Relaxed surfaces of AlCu4Ga3Te8 (P-4)

Miller indices refer to the conventional cell with roughly a = 6.0 Å, c = 12.0 Å. A slab's termination, or an adsorbate's site, needn't be the most stable one. Unless it was free, the lattice is the bulk crystal's, which may come from another functional.

A (110) slab (3 Al, 12 Cu, 9 Ga and 24 Te atoms), relaxed in r2SCAN+rVV10 with the first 16 atoms held:
48
Lattice="8.4888 0 0 0 11.9589 0 0 0 24.9843" pbc="T T F"
Te 4.199 1.49 11.381
Cu 2.122 2.991 11.436
Ga 6.367 2.996 11.436
Te 4.296 7.471 11.374
Ga 2.122 8.963 11.436
Cu 6.367 8.968 11.436
Te 0.045 1.49 11.491
Te 8.437 7.471 11.498
Te 2.06 4.488 13.507
Te 6.422 10.469 13.513
Cu 0 0 13.558
Al 4.244 0 13.558
Te 6.428 4.488 13.61
Cu 0 5.979 13.558
Ga 4.244 5.979 13.558
Te 2.067 10.469 13.603
Te 4.334 1.41 6.902
Te 4.169 7.398 6.905
Te 0.016 1.338 7.081
Te 0.005 7.319 7.093
Ga 2.241 2.5 7.779
Cu 6.39 2.528 7.78
Cu 2.114 8.518 7.775
Ga 6.27 8.483 7.771
Cu 4.181 0.19 9.148
Cu 4.304 6.167 9.15
Te 6.302 4.519 9.289
Ga 0.042 5.933 9.329
Te 2.175 10.508 9.302
Al 8.443 11.928 9.315
Te 2.287 4.533 9.39
Te 6.212 10.518 9.382
Te 8.465 1.531 15.617
Te 0.031 7.536 15.578
Te 4.389 1.507 15.715
Ga 2.198 2.961 15.67
Te 4.06 7.515 15.711
Ga 6.267 8.929 15.673
Cu 6.402 3.168 15.831
Cu 2.016 9.233 15.888
Al 0.271 11.324 17.041
Cu 4.279 5.539 17.217
Ga 8.343 5.505 17.191
Cu 4.273 11.483 17.223
Te 2.117 4.388 17.875
Te 6.466 10.353 17.855
Te 6.287 4.372 18.097
Te 2.283 10.335 18.192

A (102) slab (3 Al, 12 Cu, 9 Ga and 24 Te atoms), relaxed in r2SCAN+rVV10 with the first 16 atoms held:
48
Lattice="6.0025 0 0 0 16.9451 0 0 0 24.9636" pbc="T T F"
Al 0 4.187 11.425
Te 4.431 6.307 11.417
Ga 0 8.428 11.429
Te 4.422 10.539 11.432
Ga 0 12.66 11.425
Te 4.495 14.833 11.366
Cu 0 16.895 11.424
Te 4.495 2.022 11.478
Cu 3.001 2.061 13.543
Te 1.572 4.171 13.545
Cu 3.001 6.299 13.544
Te 1.581 8.423 13.54
Cu 3.001 10.534 13.543
Ga 3.001 14.765 13.538
Te 1.508 16.942 13.496
Te 1.508 12.593 13.597
Te 4.359 6.21 6.825
Te 4.249 10.43 6.835
Te 4.371 14.787 6.833
Te 4.397 2.065 7.097
Cu 5.548 4.207 7.776
Al 5.313 8.302 7.875
Ga 5.557 16.821 7.863
Ga 4.856 12.579 8.311
Cu 3.241 6.449 9.125
Cu 3.191 14.577 9.147
Cu 3.125 10.694 9.184
Te 1.402 12.664 9.211
Ga 2.952 2.138 9.32
Te 1.548 4.363 9.277
Te 1.533 8.467 9.281
Te 1.61 16.754 9.416
Te 4.461 2.04 15.628
Te 4.445 6.234 15.636
Te 4.563 10.616 15.558
Ga 5.971 8.353 15.661
Te 4.537 14.703 15.675
Ga 0.085 4.13 15.765
Cu 0.139 12.664 15.786
Al 0.083 16.888 15.762
Cu 2.523 1.993 17.229
Cu 2.544 6.265 17.237
Ga 2.538 10.633 17.188
Cu 2.537 14.805 17.18
Te 1.421 4.151 17.947
Te 1.384 8.401 17.876
Te 1.404 12.732 18.009
Te 1.337 16.857 17.989

A (111) slab (3 Al, 12 Cu, 9 Ga and 24 Te atoms), relaxed in r2SCAN+rVV10 with the first 19 atoms held:
48
Lattice="8.4888 0 0 4.2444 12.6898 0 0 0 25.803" pbc="T T F"
Cu 6.367 11.96 10.672
Ga 10.611 11.964 10.673
Te 10.666 7.041 11.13
Te 6.311 7.011 11.215
Cu 4.244 8.431 11.671
Al 8.489 8.431 11.671
Te 4.296 3.513 12.112
Te 8.437 3.471 12.228
Ga 2.122 4.897 12.669
Cu 6.367 4.902 12.67
Te 6.305 12.677 13.123
Te 10.673 12.643 13.22
Ga 4.244 1.376 13.671
Cu 8.489 1.376 13.671
Te 4.199 9.144 14.117
Te 8.534 9.107 14.221
Ga 6.367 10.545 14.673
Cu 10.611 10.54 14.671
Te 6.422 5.622 15.13
Te 10.52 8.201 6.938
Te 6.348 8.167 7.146
Te 8.576 4.76 8.07
Cu 8.504 9.059 8.129
Te 4.161 4.71 8.218
Al 4.098 8.915 8.184
Cu 2.158 6.252 8.64
Ga 6.364 6.014 8.719
Te 2.142 1.24 9.029
Te 6.33 1.338 9.07
Cu 4.17 2.623 9.693
Ga 8.567 2.676 9.672
Te 8.437 10.555 10.127
Te 4.299 10.535 10.23
Te 2.01 5.66 15.196
Al 4.231 6.999 15.696
Cu 8.442 7.118 15.868
Cu 2.079 3.328 16.058
Ga 6.436 3.26 16.125
Te 8.556 1.878 16.254
Te 4.18 1.978 16.304
Cu 8.562 12.27 17.051
Te 6.352 11.174 17.209
Te 10.763 11.192 17.176
Cu 6.362 8.77 17.912
Ga 10.449 8.781 17.961
Te 4.212 7.447 18.257
Te 8.388 7.401 18.415
Ga 0.078 0.016 18.615

A (101) slab (4 Al, 16 Cu, 12 Ga and 32 Te atoms), relaxed in r2SCAN+rVV10 with the first 24 atoms held:
64
Lattice="12.005 0 0 0 13.3808 0 0 0 24.9908" pbc="T T F"
Te 1.508 5.968 10.554
Te 7.51 5.968 10.554
Cu 3.001 3.998 11.154
Cu 9.004 3.998 11.154
Al 0 10.688 11.154
Al 6.002 10.688 11.154
Te 1.581 1.995 11.82
Te 7.583 1.995 11.82
Te 4.495 8.651 11.89
Te 10.497 8.651 11.89
Cu 0 6.668 12.495
Cu 6.002 6.668 12.495
Cu 3.001 13.362 12.496
Cu 9.004 13.362 12.496
Te 4.495 4.694 13.093
Te 10.497 4.694 13.093
Te 1.572 11.344 13.17
Te 7.574 11.344 13.17
Ga 0 2.651 13.837
Ga 6.002 2.651 13.837
Cu 3.001 9.342 13.837
Cu 9.004 9.342 13.837
Te 1.508 7.368 14.446
Te 7.51 7.368 14.446
Te 1.003 0.6 7.469
Te 4.264 7.334 7.61
Te 7.701 0.816 7.674
Te 10.207 7.228 7.695
Cu 2.862 1.985 8.079
Cu 11.864 8.903 8.209
Cu 2.671 12.723 8.807
Ga 5.554 5.615 8.902
Cu 8.534 12.225 8.935
Te 10.182 3.183 8.988
Te 7.314 10.053 8.972
Ga 11.452 5.391 9.095
Te 1.651 10.255 9.104
Te 4.563 3.254 9.242
Ga 6.28 1.223 9.691
Ga 11.971 1.345 9.765
Ga 3 8.061 9.773
Ga 8.875 8.162 9.83
Te 10.441 12.667 10.495
Te 4.506 12.776 10.485
Te 10.496 0.568 14.494
Te 4.42 0.667 14.508
Ga 2.865 5.161 15.147
Ga 9.009 5.26 15.218
Ga 5.988 12.015 15.226
Ga 0.286 12.148 15.314
Al 5.412 7.905 15.838
Te 10.57 10.102 15.752
Te 7.642 3.099 15.904
Te 1.32 3.278 16.019
Al 11.51 7.729 16.036
Te 4.239 10.145 15.979
Cu 2.535 1.097 16.087
Cu 8.687 0.656 16.194
Cu 5.895 4.491 16.824
Cu 8.892 11.419 16.901
Te 4.186 6.131 17.292
Te 10.277 6.005 17.371
Te 1.566 12.604 17.399
Te 7.012 12.769 17.522

A (110) slab (6 Al, 24 Cu, 18 Ga and 48 Te atoms), relaxed in r2SCAN+rVV10 with the first 48 atoms held:
96
Lattice="8.4888 0 0 0 23.9179 0 0 0 27.1168" pbc="T T F"
Te 4.199 1.49 11.381
Cu 2.122 2.991 11.436
Ga 6.367 2.996 11.436
Te 4.296 7.471 11.374
Ga 2.122 8.963 11.436
Cu 6.367 8.968 11.436
Te 4.199 13.449 11.381
Cu 2.122 14.95 11.436
Ga 6.367 14.955 11.436
Te 4.296 19.43 11.374
Ga 2.122 20.922 11.436
Cu 6.367 20.927 11.436
Te 0.045 1.49 11.491
Te 8.437 7.471 11.498
Te 0.045 13.449 11.491
Te 8.437 19.43 11.498
Te 2.06 4.488 13.507
Te 6.422 10.469 13.513
Te 2.06 16.447 13.507
Te 6.422 22.428 13.513
Cu 0 0 13.558
Al 4.244 0 13.558
Te 6.428 4.488 13.61
Cu 0 5.979 13.558
Ga 4.244 5.979 13.558
Te 2.067 10.469 13.603
Cu 0 11.959 13.558
Al 4.244 11.959 13.558
Te 6.428 16.447 13.61
Cu 0 17.938 13.558
Ga 4.244 17.938 13.558
Te 2.067 22.428 13.603
Te 8.444 1.49 15.625
Te 0.051 7.471 15.619
Te 8.444 13.449 15.625
Te 0.051 19.43 15.619
Te 4.289 1.49 15.736
Ga 2.122 2.996 15.681
Cu 6.367 2.991 15.681
Te 4.193 7.471 15.742
Cu 2.122 8.968 15.681
Ga 6.367 8.963 15.681
Te 4.289 13.449 15.736
Ga 2.122 14.955 15.681
Cu 6.367 14.95 15.681
Te 4.193 19.43 15.742
Cu 2.122 20.927 15.681
Ga 6.367 20.922 15.681
Te 3.786 7.406 6.862
Te 4.356 1.322 7.042
Te 8.208 7.206 7.075
Te 0.031 1.28 7.186
Ga 2.248 2.423 7.821
Cu 6.411 2.477 7.833
Cu 1.751 8.455 7.867
Ga 5.932 8.057 8.008
Cu 4.352 6.206 9.081
Te 6.09 10.449 9.101
Te 2.166 16.155 9.108
Te 6.347 16.341 9.219
Te 6.276 22.25 9.237
Te 6.311 4.501 9.285
Ga 0.065 5.88 9.307
Te 1.751 10.486 9.334
Te 2.168 22.395 9.317
Cu 4.293 23.9 9.263
Te 2.318 4.529 9.403
Al 8.361 23.711 9.398
Ga 0.145 17.423 9.887
Cu 4.152 17.413 9.908
Cu 3.985 11.423 9.953
Al 8.038 10.952 10.843
Al 0.451 22.911 16.274
Cu 4.337 5.454 17.209
Ga 8.344 5.464 17.23
Cu 4.504 23.382 17.163
Al 0.128 11.752 17.719
Te 6.171 16.488 17.714
Te 6.321 10.436 17.8
Te 2.178 16.46 17.832
Ga 8.424 17.839 17.809
Te 6.738 22.445 17.783
Te 2.142 4.382 17.898
Te 2.213 10.291 17.88
Cu 4.196 11.941 17.854
Te 6.323 4.196 18.009
Cu 4.137 18.165 18.035
Te 2.399 22.408 18.016
Ga 2.557 20.016 19.109
Cu 6.738 20.414 19.25
Cu 2.078 14.436 19.284
Ga 6.241 14.382 19.296
Te 8.458 13.239 19.931
Te 0.281 19.165 20.042
Te 4.133 13.281 20.075
Te 4.703 19.365 20.255
